Relaxed point defects in CdSnO3 (R3c)

Each is one defect in a periodic cell, named by the atoms that it adds and removes. Nearby atoms may have rearranged, and its site needn't be the most stable one. Unless it was free, the lattice is the bulk crystal's, which may come from another functional.

One O vacancy (Cd12O35Sn12, charge +1, atomic moments summing to 0.7 μB), loosely relaxed in r2SCAN:
59
Lattice="5.5318 -6.3875 -4.6752 -2.7659 7.9844 -4.6752 5.5318 6.3875 4.6752" pbc="T T T"
O 1.02 4.407 -6.099
O 3.812 -0.331 -5.969
O 3.888 3.436 -6.009
Cd 0.014 6.352 -5.561
Cd 2.779 1.575 -5.529
Cd 5.569 6.42 -5.501
Sn 5.536 3.203 -4.674
O 4.536 -1.964 -3.666
O -0.571 4.861 -3.666
O 1.619 6.619 -3.67
O 7.716 0.02 -3.554
O 2.197 0.054 -3.62
O 4.371 1.863 -3.648
O 1.716 2.877 -3.621
O 7.271 2.87 -3.637
O 4.926 4.857 -3.629
O 7.176 6.617 -3.61
O -1.026 7.672 -3.635
O 4.473 7.671 -3.586
Cd 5.603 9.548 -3.278
Cd 5.518 0.026 -3.226
Cd 2.764 4.784 -3.171
Cd 8.318 4.774 -3.197
Cd -0.001 9.583 -3.202
Sn 5.575 -3.112 -2.283
Sn 2.76 1.593 -2.322
Sn 8.278 1.608 -2.316
Sn 0.008 6.395 -2.344
Sn 5.522 6.38 -2.325
Sn 2.772 11.161 -2.334
O 6.165 -1.49 -1.284
O 3.906 0.228 -1.311
O 0.989 1.295 -1.287
O 6.525 1.297 -1.304
O 3.347 3.254 -1.279
O 8.9 3.283 -1.311
O 1.163 5.073 -1.296
O 0.594 8.059 -1.301
O 6.144 8.055 -1.319
O 3.897 9.826 -1.276
O 1.016 10.883 -1.293
O 6.648 5.06 -1.24
O 3.811 6.071 -1.243
O 9.314 0.442 -0.972
Cd 0.01 3.234 -0.955
Cd 5.521 3.203 -0.87
Cd 2.762 7.975 -0.86
Sn 5.527 0.019 0.014
Sn 2.761 4.782 0.022
Sn 8.301 4.777 0.006
Sn 5.524 9.56 -0.01
Sn 2.792 14.326 -0.021
O 4.923 1.676 1.04
O 1.558 3.386 0.983
O 7.175 3.414 1.046
O 4.472 4.483 1.1
O 4.397 8.208 1.077
Cd 5.56 6.372 1.328
O 6.119 4.876 3.341

One Sn vacancy (Cd12O36Sn11, charge -4), relaxed in r2SCAN:
59
Lattice="5.5318 -6.3875 -4.6752 -2.7659 7.9844 -4.6752 5.5318 6.3875 4.6752" pbc="T T T"
Cd 2.768 1.6 -6.879
Sn 2.741 4.87 -6.911
O 3.786 -0.225 -5.851
O 3.837 3.424 -5.92
O 1.057 4.649 -5.767
Cd 5.717 6.434 -5.499
Cd -0.171 6.503 -5.489
Sn 0.061 3.151 -4.713
Sn 5.473 3.182 -4.736
Sn 2.757 7.968 -4.663
Cd 8.328 4.966 -3.864
O 4.476 -1.837 -3.575
O 1.725 2.904 -3.568
O 7.247 2.995 -3.608
O 4.901 4.837 -3.62
O 7.022 6.648 -3.559
O 5.019 -4.573 -3.509
O 7.208 -2.848 -3.503
O -0.577 4.733 -3.512
O 1.695 6.658 -3.494
O -0.95 7.52 -3.518
O 4.41 7.723 -3.519
O 2.1 -0.095 -3.384
O 4.519 1.929 -3.431
Cd 5.561 0.019 -3.279
Cd 2.749 4.771 -3.229
Sn 2.792 1.595 -2.436
Sn 8.286 1.71 -2.417
Sn 5.512 6.382 -2.282
Sn 0.009 6.308 -2.246
O 6.555 1.292 -1.287
O 3.762 6.038 -1.313
O 6.176 8.063 -1.312
O 6.229 -1.497 -1.244
O 3.922 0.242 -1.248
O 9.233 0.448 -1.198
O 3.378 3.244 -1.21
O 8.89 3.251 -1.186
O 1.131 4.97 -1.204
O 6.597 5.051 -1.195
O 3.854 9.801 -1.195
O 1.06 10.833 -1.242
O 3.273 12.554 -1.196
O 1.293 1.358 -1.141
O 0.596 7.912 -1.088
Cd 5.538 3.188 -0.992
Cd 2.765 7.957 -0.947
Cd -0.01 3.054 -0.789
Sn 8.257 4.857 -0.006
Sn 2.807 4.803 0.054
Cd 8.468 1.492 0.82
Cd 2.533 1.538 0.868
O 4.809 1.62 1.034
O 7.168 3.326 0.974
O 2.183 6.516 0.993
O 4.507 4.541 1.135
O 4.467 8.193 1.078
Sn 5.537 3.09 2.248
Cd 5.517 6.389 2.18

One Sn vacancy (Cd12O36Sn11, charge -3, atomic moments summing to 0.9 μB), relaxed in r2SCAN:
59
Lattice="5.5318 -6.3875 -4.6752 -2.7659 7.9844 -4.6752 5.5318 6.3875 4.6752" pbc="T T T"
Cd 2.77 1.59 -6.865
Sn 2.755 4.874 -6.898
O 3.772 -0.212 -5.859
O 3.836 3.413 -5.928
O 1.06 4.645 -5.779
Cd 5.709 6.434 -5.497
Cd -0.16 6.496 -5.487
Sn 0.063 3.157 -4.709
Sn 5.477 3.178 -4.736
Sn 2.757 7.973 -4.664
Cd 8.318 4.955 -3.88
O 4.481 -1.865 -3.589
O 1.725 2.904 -3.567
O 7.252 2.991 -3.608
O 4.901 4.841 -3.628
O 7.029 6.649 -3.553
O 5.02 -4.609 -3.491
O 7.195 -2.856 -3.514
O -0.583 4.749 -3.523
O 1.675 6.656 -3.516
O -0.973 7.53 -3.512
O 4.411 7.72 -3.521
O 2.104 -0.106 -3.374
O 4.523 1.924 -3.432
Cd 5.561 0.012 -3.278
Cd 2.748 4.776 -3.227
Sn 2.796 1.597 -2.435
Sn 8.286 1.71 -2.416
Sn 5.504 6.381 -2.279
Sn 0.015 6.308 -2.247
O 6.567 1.291 -1.28
O 3.755 6.046 -1.313
O 6.182 8.079 -1.33
O 6.231 -1.489 -1.247
O 3.918 0.242 -1.248
O 9.248 0.447 -1.192
O 3.374 3.247 -1.21
O 8.9 3.24 -1.17
O 1.125 4.972 -1.202
O 6.597 5.051 -1.199
O 3.85 9.818 -1.18
O 1.067 10.84 -1.229
O 3.281 12.571 -1.205
O 1.288 1.36 -1.138
O 0.594 7.916 -1.1
Cd 5.536 3.184 -1.005
Cd 2.763 7.964 -0.942
Cd 0.003 3.062 -0.787
Sn 8.246 4.848 -0.005
Sn 2.809 4.806 0.057
Cd 8.451 1.492 0.822
Cd 2.549 1.543 0.864
O 4.81 1.62 1.036
O 7.165 3.323 0.978
O 2.184 6.516 1
O 4.503 4.546 1.147
O 4.48 8.189 1.089
Sn 5.53 3.092 2.244
Cd 5.518 6.391 2.174

One interstitial O atom (Cd12O37Sn12, charge -2), relaxed in r2SCAN:
61
Lattice="5.5318 -6.3875 -4.6752 -2.7659 7.9844 -4.6752 5.5318 6.3875 4.6752" pbc="T T T"
Sn 2.807 1.739 -9.164
O 3.439 2.594 -7.339
Sn 2.78 4.606 -7.084
O 3.848 -0.3 -5.972
O 1.003 4.437 -6.002
Cd -0.021 6.358 -5.818
Cd 2.843 1.654 -5.461
Cd 5.529 6.387 -5.536
O 3.726 3.922 -5.311
Sn 2.814 -1.582 -4.674
Sn 5.529 3.216 -4.652
Sn 2.788 7.939 -4.704
O 4.567 -4.415 -4.106
O -0.77 7.392 -3.981
O 7.708 0.076 -3.66
O 7.307 2.833 -3.71
O 4.527 7.606 -3.651
O 2.197 0.051 -3.565
O 4.422 1.819 -3.608
O 7.179 6.678 -3.614
O 4.452 -1.873 -3.534
O 1.673 2.843 -3.535
O -0.58 4.713 -3.531
O 1.789 6.611 -3.524
O 5.181 4.765 -3.359
Cd 2.902 4.739 -3.345
Cd 0.021 9.475 -3.34
Cd 5.558 -0.039 -3.211
Cd 8.279 4.808 -3.243
Cd 5.422 9.574 -3.222
Sn 0.031 6.366 -2.415
Sn 2.783 1.596 -2.309
Sn 8.324 1.582 -2.341
Sn 5.574 6.414 -2.271
O 6.132 -1.493 -1.396
O 8.812 3.357 -1.437
O 0.513 8.094 -1.36
O 9.462 0.208 -1.346
O 3.942 0.271 -1.283
O 6.604 1.321 -1.257
O 3.385 3.272 -1.315
O 1.122 5.07 -1.254
O 3.817 6.095 -1.26
O 6.157 8.084 -1.298
O 3.879 9.81 -1.301
O 0.98 10.852 -1.318
O 1.081 1.286 -1.221
O 6.7 5.13 -1.167
Cd -0.035 3.225 -1.083
Cd 5.568 3.245 -0.898
Cd 2.703 7.959 -0.912
Sn 2.757 4.786 -0.015
Sn 5.533 9.555 -0.001
O 4.971 1.632 1.038
O 1.656 3.426 1.042
O 4.491 4.444 1.007
O 4.424 8.193 1.05
O 7.143 3.498 1.069
Cd 5.547 6.341 1.568
Sn 5.495 3.193 2.338
O 6.042 4.842 3.381

One interstitial O atom (Cd12O37Sn12, charge -1, atomic moments summing to 0.9 μB), loosely relaxed in r2SCAN:
61
Lattice="5.5318 -6.3875 -4.6752 -2.7659 7.9844 -4.6752 5.5318 6.3875 4.6752" pbc="T T T"
Sn 2.801 1.628 -9.291
O 3.208 2.664 -7.452
Sn 2.79 4.724 -7.024
O 3.838 -0.289 -5.975
O 1.009 4.448 -6
Cd -0.002 6.369 -5.755
Cd 2.836 1.658 -5.474
Cd 5.532 6.382 -5.525
O 3.749 3.847 -5.381
Sn 2.816 -1.586 -4.664
Sn 2.788 7.96 -4.685
Sn 5.55 3.22 -4.637
O 4.592 -4.477 -4.085
O -0.813 7.444 -3.914
O 7.71 0.077 -3.656
O 7.318 2.842 -3.685
O 4.483 -1.884 -3.552
O 2.204 0.051 -3.576
O 4.426 1.826 -3.61
O 7.174 6.653 -3.633
O 4.53 7.611 -3.647
O 1.682 2.849 -3.543
O -0.578 4.733 -3.536
O 1.767 6.603 -3.549
Cd 2.894 4.733 -3.359
O 5.138 4.772 -3.378
Cd -0.008 9.497 -3.339
Cd 5.561 -0.018 -3.206
Cd 8.292 4.799 -3.202
Cd 5.413 9.569 -3.178
Sn 0.038 6.363 -2.399
Sn 2.79 1.594 -2.314
Sn 8.328 1.577 -2.338
Sn 5.573 6.408 -2.274
Sn 2.733 11.172 -2.34
O 6.14 -1.482 -1.363
O 9.475 0.193 -1.358
O 8.87 3.303 -1.358
O 0.493 8.12 -1.38
O 3.942 0.265 -1.279
O 6.607 1.316 -1.257
O 3.376 3.264 -1.301
O 3.823 6.1 -1.251
O 6.153 8.075 -1.289
O 3.88 9.814 -1.29
O 0.992 10.858 -1.309
O 1.081 1.28 -1.231
O 1.133 5.08 -1.245
O 6.721 5.103 -1.201
Cd 0.017 3.222 -1.088
Cd 5.562 3.237 -0.9
Cd 2.702 7.963 -0.909
Sn 2.767 4.789 -0.011
Sn 5.531 9.558 0.006
O 4.957 1.635 1.048
O 4.5 4.445 1.011
O 1.649 3.427 1.057
O 7.152 3.486 1.07
O 4.426 8.203 1.062
Cd 5.553 6.346 1.491
O 6.08 4.842 3.36

One interstitial Cd atom (Cd13O36Sn12, charge +2), loosely relaxed in r2SCAN:
61
Lattice="5.5318 -6.3875 -4.6752 -2.7659 7.9844 -4.6752 5.5318 6.3875 4.6752" pbc="T T T"
O 3.785 -0.328 -6.002
Cd 2.754 1.603 -5.963
O 0.978 4.446 -6.037
O 3.82 3.54 -5.756
O 6.749 4.579 -5.627
Cd 0.012 6.332 -5.604
Cd 5.475 6.391 -5.466
Sn 5.522 3.195 -4.381
O 2.047 0.026 -3.764
O 4.501 -1.935 -3.676
O 4.394 1.736 -3.681
O 1.684 2.99 -3.694
O -0.613 4.915 -3.678
O 1.554 6.691 -3.666
O 4.956 -4.757 -3.607
O 7.725 0.026 -3.584
O 4.478 7.647 -3.623
O 7.273 2.848 -3.521
O 4.887 4.88 -3.535
O 7.176 6.695 -3.524
O -1.082 7.821 -3.528
Cd 5.568 -0.063 -3.239
Cd 8.283 4.793 -3.246
Cd 2.712 4.866 -3.231
Cd 5.52 9.567 -3.236
Sn 2.681 1.585 -2.704
Cd 0.079 9.776 -2.363
Sn 5.485 -3.192 -2.345
Sn 8.287 1.567 -2.286
Sn -0.013 6.408 -2.33
Sn 5.515 6.4 -2.276
Sn 2.805 11.206 -2.306
O 3.871 0.223 -1.424
O 0.968 1.286 -1.423
O 3.321 3.206 -1.375
O 6.097 -1.538 -1.309
O 9.41 0.211 -1.279
O 6.521 1.278 -1.267
O 8.877 3.224 -1.271
O 1.135 5.047 -1.294
O 6.662 5.005 -1.327
O 3.78 6.068 -1.251
O 6.096 8.061 -1.279
O 3.879 9.807 -1.317
O 0.574 8.002 -1.125
Cd -0.041 3.22 -0.951
Cd 5.518 3.204 -0.845
Cd 2.759 7.978 -0.799
Cd 2.702 1.481 -0.059
Sn 5.532 -0.007 -0.005
Sn 11.008 -0.021 -0.018
Sn 2.746 4.788 -0.004
Sn 8.282 4.768 -0.039
Sn 5.48 9.596 -0.022
O 7.133 3.431 1.034
O 4.813 1.642 1.08
O 1.675 3.353 1.063
O 4.457 4.4 1.061
O 4.365 8.255 1.063
Cd 5.426 6.353 1.403
O 6.155 4.903 3.371

One interstitial Sn atom (Cd12O36Sn13, charge +4), loosely relaxed in r2SCAN:
61
Lattice="5.5318 -6.3875 -4.6752 -2.7659 7.9844 -4.6752 5.5318 6.3875 4.6752" pbc="T T T"
Sn 2.7 4.789 -7.004
O 3.803 -0.329 -5.976
O 0.973 4.438 -6.031
Cd 2.707 1.557 -5.9
O 3.932 3.468 -5.843
O 6.56 4.441 -5.802
Cd 0.017 6.325 -5.59
Cd 5.476 6.404 -5.449
Sn 2.743 7.945 -4.656
Sn 8.251 7.989 -4.671
Sn 5.516 3.213 -4.242
O 2.023 0.001 -3.772
O 1.738 2.981 -3.768
O 4.525 -1.956 -3.682
O 4.392 1.696 -3.715
O -0.601 4.922 -3.651
O 4.969 -4.723 -3.627
O 7.712 0.027 -3.567
O 4.871 4.94 -3.57
O 1.538 6.669 -3.629
O 4.449 7.67 -3.6
O 7.303 2.854 -3.526
O 7.179 6.689 -3.543
O -1.005 7.975 -3.411
O 1.869 9.559 -3.445
Cd 5.561 -0.087 -3.189
Cd 8.307 4.803 -3.18
Cd 2.704 4.864 -3.169
Cd 5.521 9.569 -3.225
Sn 2.668 1.561 -2.751
Sn 0.011 9.583 -2.37
Sn 0.009 6.337 -2.282
Sn 5.507 6.42 -2.266
Sn 2.8 11.228 -2.271
Sn 8.274 1.555 -2.25
O 3.871 0.205 -1.412
O 0.984 1.281 -1.417
O 3.371 3.273 -1.43
O 6.093 -1.57 -1.287
O 9.423 0.201 -1.278
O 6.681 5.022 -1.349
O 6.074 8.085 -1.288
O 3.842 9.84 -1.272
O 6.481 1.282 -1.226
O 8.843 3.216 -1.247
O 1.135 4.998 -1.208
O 3.783 6.079 -1.225
O 0.576 8.059 -1.168
Cd -0.085 3.184 -0.959
Cd 5.554 3.24 -0.821
Cd 2.79 7.984 -0.757
Cd 2.76 1.604 -0.151
Sn 8.28 4.749 -0.016
Sn 2.781 4.799 0.031
Sn 5.474 9.604 -0.007
O 7.102 3.412 1.046
O 4.493 4.394 1.067
O 4.372 8.281 1.108
O 1.839 3.244 1.224
Cd 5.408 6.371 1.418
O 6.149 4.879 3.468

One interstitial Sn atom (Cd12O36Sn13, charge +2), loosely relaxed in r2SCAN:
61
Lattice="5.5318 -6.3875 -4.6752 -2.7659 7.9844 -4.6752 5.5318 6.3875 4.6752" pbc="T T T"
O 3.688 -0.348 -6.001
O 3.886 3.467 -5.991
O 1.105 4.536 -5.821
Cd 2.714 1.631 -5.719
Cd -0.071 6.378 -5.735
O 6.038 1.365 -5.632
Cd 5.51 6.308 -5.629
Sn -0.011 3.24 -4.685
Sn 5.449 3.198 -4.665
Sn 8.101 7.964 -4.619
O 4.489 7.572 -3.757
O 7.022 -2.907 -3.727
O 4.493 -1.837 -3.664
O 2.035 0.15 -3.697
O -0.678 4.916 -3.709
O 4.785 -4.72 -3.614
O 4.323 1.856 -3.643
O 7.236 2.846 -3.645
O 1.68 2.959 -3.603
O 7.053 6.554 -3.641
O 1.571 6.838 -3.6
Cd 5.587 0.039 -3.541
O 4.856 4.753 -3.526
O -1.258 7.702 -3.524
Cd 2.661 4.919 -3.403
Cd 8.227 4.748 -3.228
Cd 5.337 9.567 -3.239
Sn 2.702 1.615 -2.493
Cd 1.454 8.902 -2.485
Sn 5.459 -3.201 -2.374
Sn -0.126 6.348 -2.371
Sn 5.474 6.367 -2.357
Sn 8.238 1.601 -2.289
O 6.392 1.215 -1.596
O 1.109 5.006 -1.406
O 6.116 -1.595 -1.338
O 9.359 0.249 -1.292
O 3.735 6.036 -1.349
O 6.028 8.062 -1.313
O 3.841 9.843 -1.251
O 3.712 0.348 -1.171
O 8.726 3.22 -1.186
O 6.583 5.033 -1.233
O 1.139 10.838 -1.209
O 1.092 1.37 -1.074
O 3.249 3.066 -1.113
Cd 5.468 3.189 -1.067
Cd -0.16 3.252 -0.96
Cd 2.967 7.913 -0.553
Sn 5.577 -0.02 -0.212
Sn 2.721 4.788 -0.069
Sn 8.237 4.844 0.028
Sn 2.426 1.653 0.508
O 5.648 1.831 0.83
O 4.463 4.44 1.008
O 2.279 6.399 1.061
O 4.444 8.339 1.212
Cd 5.419 6.376 1.413
O 7.418 3.716 1.474
Sn 5.607 3.355 2.339
O 6.038 5.018 3.378

One interstitial Sn atom (Cd12O36Sn13, charge +3, atomic moments summing to 0.8 μB), loosely relaxed in r2SCAN:
61
Lattice="5.5318 -6.3875 -4.6752 -2.7659 7.9844 -4.6752 5.5318 6.3875 4.6752" pbc="T T T"
Sn 2.699 4.794 -7.001
O 3.792 -0.339 -5.975
O 0.967 4.441 -6.034
Cd 2.718 1.561 -5.898
O 3.922 3.476 -5.83
O 6.568 4.448 -5.784
Cd 0.02 6.333 -5.582
Cd 5.474 6.399 -5.454
Sn 2.748 7.955 -4.654
Sn 8.253 7.983 -4.672
Sn 5.513 3.211 -4.236
O 2.016 0.001 -3.775
O 1.739 2.98 -3.772
O 4.516 -1.951 -3.677
O 4.389 1.687 -3.723
O -0.602 4.912 -3.651
O 4.969 -4.725 -3.626
O 7.713 0.037 -3.569
O 4.865 4.943 -3.565
O 1.54 6.671 -3.632
O 4.459 7.67 -3.601
O 7.307 2.859 -3.522
O 7.173 6.683 -3.546
O -1.028 7.937 -3.413
O 1.918 9.565 -3.446
Cd 5.563 -0.086 -3.189
Cd 8.307 4.805 -3.187
Cd 2.699 4.864 -3.17
Cd 5.524 9.569 -3.228
Sn 2.669 1.559 -2.746
Sn 0.012 9.592 -2.355
Sn 8.279 1.557 -2.251
Sn 0.001 6.342 -2.285
Sn 5.508 6.419 -2.266
Sn 2.803 11.22 -2.274
O 3.869 0.209 -1.42
O 0.981 1.281 -1.427
O 3.368 3.27 -1.441
O 6.676 5.014 -1.351
O 6.091 -1.562 -1.281
O 9.422 0.197 -1.276
O 6.083 8.082 -1.289
O 3.85 9.834 -1.267
O 6.491 1.286 -1.232
O 8.852 3.214 -1.244
O 1.13 5.006 -1.216
O 3.784 6.085 -1.222
O 0.576 8.056 -1.159
Cd -0.075 3.187 -0.951
Cd 5.545 3.232 -0.82
Cd 2.783 7.986 -0.762
Cd 2.756 1.601 -0.15
Sn 8.276 4.75 -0.015
Sn 2.776 4.8 0.03
Sn 5.477 9.599 -0.008
O 7.108 3.41 1.042
O 4.494 4.394 1.065
O 4.375 8.276 1.105
O 1.818 3.28 1.222
Cd 5.406 6.365 1.419
O 6.151 4.874 3.46

O in place of one Cd atom (Cd11O37Sn12, charge +2), loosely relaxed in r2SCAN:
60
Lattice="5.5318 -6.3875 -4.6752 -2.7659 7.9844 -4.6752 5.5318 6.3875 4.6752" pbc="T T T"
Sn 2.765 1.611 -9.31
O 3.552 2.377 -6.186
O 3.684 0.106 -5.959
O 1.043 4.553 -5.955
O 3.042 1.384 -5.601
Cd 5.555 6.4 -5.573
Cd -0.059 6.453 -5.642
Sn 0.062 3.217 -4.653
Sn 5.65 3.156 -4.599
O 4.468 -1.745 -3.766
O 4.943 4.832 -3.705
O 4.528 7.616 -3.673
O -0.946 7.673 -3.718
O 4.921 -4.717 -3.554
O 7.104 -2.96 -3.57
O 7.768 0.085 -3.583
O 7.379 2.883 -3.64
O 1.704 6.639 -3.645
O 7.164 6.624 -3.627
O 2.121 -0.038 -3.471
O 4.482 1.957 -3.493
O 1.684 2.965 -3.477
O -0.566 4.877 -3.525
Cd 8.33 4.814 -3.291
Cd 5.59 0.085 -3.221
Cd 2.809 4.802 -3.171
Cd 5.481 9.54 -3.174
Sn 5.368 -3.033 -2.498
Sn 2.758 1.59 -2.387
Sn 0.113 6.478 -2.408
Sn 8.342 1.65 -2.284
Sn 5.554 6.393 -2.33
Sn 2.719 11.147 -2.311
O 0.868 10.786 -1.383
O 6.134 -1.572 -1.335
O 3.933 0.286 -1.288
O 6.599 1.305 -1.28
O 8.91 3.409 -1.321
O 6.652 5.02 -1.303
O 3.801 6.024 -1.312
O 6.044 8.099 -1.323
O 9.441 0.309 -1.222
O 1.049 1.278 -1.235
O 3.284 3.197 -1.17
O 1.082 5.144 -1.206
O 0.627 8.042 -1.234
O 3.899 9.868 -1.213
Cd 0.041 3.214 -1.131
Cd 5.472 3.169 -0.868
Cd 2.849 7.961 -0.825
Sn 5.567 -0.013 -0.031
Sn 2.74 4.802 0.04
Sn 8.172 4.792 0.05
Cd 2.815 1.643 1.126
O 4.988 1.622 1.067
O 7.139 3.401 1.09
O 4.47 4.455 1.086
O 4.453 8.278 1.118
Cd 5.485 6.374 1.519
O 6.045 4.801 3.45

O in place of one Cd atom (Cd11O37Sn12, charge +1, atomic moments summing to 0.9 μB), loosely relaxed in r2SCAN:
60
Lattice="5.5318 -6.3875 -4.6752 -2.7659 7.9844 -4.6752 5.5318 6.3875 4.6752" pbc="T T T"
Sn 2.754 1.623 -9.311
O 3.672 2.491 -6.04
O 1.045 4.534 -5.954
O 3.763 0.115 -5.892
O 3.043 1.419 -5.679
Cd -0.065 6.43 -5.607
Cd 5.54 6.379 -5.58
Sn 0.061 3.201 -4.661
Sn 5.652 3.124 -4.616
O 4.878 -4.664 -3.662
O 4.451 -1.751 -3.737
O 4.949 4.815 -3.718
O 4.51 7.599 -3.686
O -0.97 7.69 -3.685
O 7.113 -2.959 -3.556
O 7.775 0.081 -3.588
O 7.363 2.888 -3.617
O 1.687 6.635 -3.646
O 7.164 6.628 -3.629
O 2.118 -0.02 -3.492
O 1.679 2.964 -3.47
O -0.558 4.89 -3.535
O 4.522 1.962 -3.423
Cd 8.337 4.815 -3.317
Cd 5.596 0.067 -3.241
Cd 2.813 4.798 -3.187
Cd 5.465 9.526 -3.171
Sn 5.364 -3.068 -2.51
Sn 2.763 1.589 -2.393
Sn 0.106 6.482 -2.385
Sn 8.335 1.645 -2.284
Sn 5.555 6.401 -2.333
Sn 2.717 11.157 -2.317
O 0.87 10.776 -1.391
O 6.114 -1.587 -1.343
O 3.911 0.268 -1.276
O 6.605 1.291 -1.274
O 8.9 3.418 -1.328
O 6.648 5.022 -1.306
O 3.794 5.999 -1.328
O 5.95 8.099 -1.326
O 9.433 0.286 -1.242
O 1.059 1.271 -1.239
O 3.281 3.182 -1.156
O 1.071 5.121 -1.196
O 0.704 8.017 -1.219
O 3.865 9.918 -1.173
Cd 0.027 3.196 -1.136
Cd 5.476 3.162 -0.914
Cd 2.896 7.964 -0.843
Sn 5.555 -0.02 -0.036
Sn 2.734 4.796 0.032
Sn 8.174 4.805 0.039
Cd 2.821 1.638 1.125
O 4.995 1.63 1.051
O 7.141 3.417 1.087
O 4.465 4.459 1.081
O 4.453 8.29 1.145
Cd 5.484 6.375 1.515
O 6.044 4.821 3.442

O in place of one Cd atom (Cd11O37Sn12, charge -1, atomic moments summing to 0.9 μB), loosely relaxed in r2SCAN:
60
Lattice="5.5318 -6.3875 -4.6752 -2.7659 7.9844 -4.6752 5.5318 6.3875 4.6752" pbc="T T T"
Sn 2.773 1.583 -9.304
Sn 2.777 4.723 -6.989
O 3.779 -0.343 -5.98
O 3.966 3.426 -6.05
O 1.07 4.502 -5.88
Cd 5.555 6.361 -5.716
Cd 0.013 6.458 -5.617
O 1.297 1.605 -5.284
Sn 2.791 -1.507 -4.678
Sn 5.463 3.115 -4.722
Sn 2.78 7.96 -4.667
Sn 0.049 3.329 -4.564
O 7.108 6.544 -3.76
O 4.889 -4.727 -3.654
O 4.838 4.762 -3.704
O 4.514 7.623 -3.654
O -0.996 7.683 -3.653
O 4.492 -1.954 -3.597
O 7.73 0.073 -3.608
O 7.257 2.885 -3.634
O -0.623 4.944 -3.614
O 1.616 6.665 -3.599
O 4.472 1.855 -3.483
O 2.204 -0.084 -3.361
Cd 5.533 -0.043 -3.221
O 1.541 3.023 -3.221
Cd 2.709 4.828 -3.173
Cd 8.306 4.788 -3.173
Cd 0.014 9.603 -3.228
Sn 5.507 6.202 -2.498
Sn 8.319 1.618 -2.36
Sn 2.781 1.612 -2.342
Sn -0.054 6.437 -2.29
Sn 2.798 11.167 -2.306
O 6.084 8.05 -1.731
O 6.132 -1.531 -1.323
O 9.465 0.269 -1.309
O 8.91 3.246 -1.28
O 6.643 5.041 -1.291
O 3.847 6.077 -1.304
O 0.66 8.037 -1.278
O 4.02 9.831 -1.298
O 1.068 10.824 -1.28
O 3.947 0.309 -1.235
O 1.062 1.255 -1.221
O 6.656 1.281 -1.208
O 3.392 3.251 -1.222
O 1.136 5.129 -1.221
Cd 0.054 3.209 -0.906
Cd 5.548 3.153 -0.864
Cd 2.82 8.011 -0.895
Sn 2.786 4.803 0.011
O 1.624 3.468 1.039
O 7.14 3.496 1.014
O 4.437 8.237 0.969
O 4.991 1.644 1.089
O 4.483 4.492 1.115
Cd 8.244 1.647 1.187
Cd 5.563 6.384 1.525
O 6.13 4.824 3.427

O in place of one Sn atom (Cd12O37Sn11, charge +2, atomic moments summing to 1.7 μB), loosely relaxed in r2SCAN:
60
Lattice="5.5318 -6.3875 -4.6752 -2.7659 7.9844 -4.6752 5.5318 6.3875 4.6752" pbc="T T T"
O 2.925 1.424 -8.676
Sn 2.768 4.85 -6.938
O 3.882 3.428 -5.997
O 3.83 -0.314 -5.901
O 1.011 4.489 -5.948
Cd -0.034 6.41 -5.574
Cd 5.602 6.419 -5.558
Cd 2.753 1.575 -5.525
Sn 0.013 3.18 -4.676
Sn 5.516 3.215 -4.722
O 4.851 -4.482 -3.698
O 7.651 0.097 -3.719
O 4.423 1.851 -3.664
O 1.788 2.891 -3.696
O 7.265 2.869 -3.712
O -0.609 4.889 -3.65
O 5.012 4.935 -3.676
O 1.531 6.661 -3.654
O 4.543 7.639 -3.658
O 7.165 -2.926 -3.585
O 4.464 -1.959 -3.624
O 2.092 0.037 -3.606
O -1.296 7.672 -3.6
O 7.642 6.892 -3.476
Cd 2.767 4.81 -3.26
Cd 5.513 -0.032 -3.22
Cd 8.319 4.725 -3.206
Cd -0.047 9.59 -3.242
Cd 5.518 9.567 -3.235
Sn 2.833 1.636 -2.375
Sn 8.251 1.599 -2.394
Sn 0.044 6.267 -2.242
Sn 5.392 6.394 -2.232
O 8.858 3.277 -1.357
O 6.72 5.09 -1.439
O 3.648 6.069 -1.354
O 0.517 8.07 -1.424
O 6.137 8.063 -1.373
O 6.161 -1.516 -1.261
O 3.921 0.234 -1.334
O 9.369 0.302 -1.306
O 1.163 1.294 -1.304
O 6.546 1.273 -1.316
O 3.417 3.282 -1.292
O 1.145 4.912 -1.287
O 3.911 9.791 -1.307
O 1.034 10.872 -1.311
Cd -0.038 3.071 -0.895
Cd 5.573 3.21 -0.928
Cd 2.693 8.004 -0.896
Sn 5.524 -0.004 -0.012
Sn 2.766 4.778 0.029
Sn 8.27 4.779 -0.004
O 7.109 3.381 0.919
O 4.889 1.637 1.019
O 4.542 4.58 1.062
O 4.473 8.179 1.092
Cd 5.552 6.383 1.994
Sn 5.526 3.13 2.272
O 6.14 4.722 3.339
